Relaxed structures: Mg3Y3CuSi2

In Mg3Y3CuSi2, every Cu atom was replaced by Zn or Au. Each began in the structure of Mg3Y3CuSi2, and the atoms and the lattice relaxed within its symmetry.

Mg3Y3CuSi2 (P-62m), relaxed in PBEsol (VASP):
{"group": "P-62m", "cell": {"a": 7.139, "c": 4.209}, "sites": [["Cu", "1a", 0, 0, 0], ["Mg", "3g", 0, 0.7569, 0.5], ["Si", "2d", "1/3", "2/3", 0.5], ["Y", "3f", 0, 0.4154, 0]]}

Mg3Y3CuSi2 (P-62m), relaxed in LDA (GPAW):
{"group": "P-62m", "cell": {"a": 7.059, "c": 4.164}, "sites": [["Cu", "1a", 0, 0, 0], ["Mg", "3g", 0, 0.7573, 0.5], ["Si", "2d", "1/3", "2/3", 0.5], ["Y", "3f", 0, 0.4146, 0]]}

Mg3Y3CuSi2 (P-62m), relaxed in r2SCAN-L (VASP):
{"group": "P-62m", "cell": {"a": 7.151, "c": 4.247}, "sites": [["Cu", "1a", 0, 0, 0], ["Mg", "3g", 0, 0.7571, 0.5], ["Si", "2d", "1/3", "2/3", 0.5], ["Y", "3f", 0, 0.4155, 0]]}

Mg3Y3ZnSi2 (P-62m), relaxed in PBEsol (VASP):
{"group": "P-62m", "cell": {"a": 7.11, "c": 4.311}, "sites": [["Mg", "3g", 0, 0.7553, 0.5], ["Si", "2d", "1/3", "2/3", 0.5], ["Y", "3f", 0, 0.4206, 0], ["Zn", "1a", 0, 0, 0]]}

Mg3Y3ZnSi2 (P-62m), relaxed in LDA (GPAW):
{"group": "P-62m", "cell": {"a": 7.029, "c": 4.266}, "sites": [["Mg", "3g", 0, 0.7558, 0.5], ["Si", "2d", "1/3", "2/3", 0.5], ["Y", "3f", 0, 0.4201, 0], ["Zn", "1a", 0, 0, 0]]}

Mg3Y3AuSi2 (P-62m), relaxed in PBEsol (VASP):
{"group": "P-62m", "cell": {"a": 7.181, "c": 4.252}, "sites": [["Au", "1a", 0, 0, 0], ["Mg", "3g", 0, 0.7542, 0.5], ["Si", "2d", "1/3", "2/3", 0.5], ["Y", "3f", 0, 0.4188, 0]]}

Mg3Y3AuSi2 (P-62m), relaxed in LDA (GPAW):
{"group": "P-62m", "cell": {"a": 7.104, "c": 4.214}, "sites": [["Au", "1a", 0, 0, 0], ["Mg", "3g", 0, 0.7545, 0.5], ["Si", "2d", "1/3", "2/3", 0.5], ["Y", "3f", 0, 0.4192, 0]]}

Mg3Y3AuSi2 (P-62m), relaxed in r2SCAN-L (VASP):
{"group": "P-62m", "cell": {"a": 7.2, "c": 4.291}, "sites": [["Au", "1a", 0, 0, 0], ["Mg", "3g", 0, 0.7543, 0.5], ["Si", "2d", "1/3", "2/3", 0.5], ["Y", "3f", 0, 0.4196, 0]]}
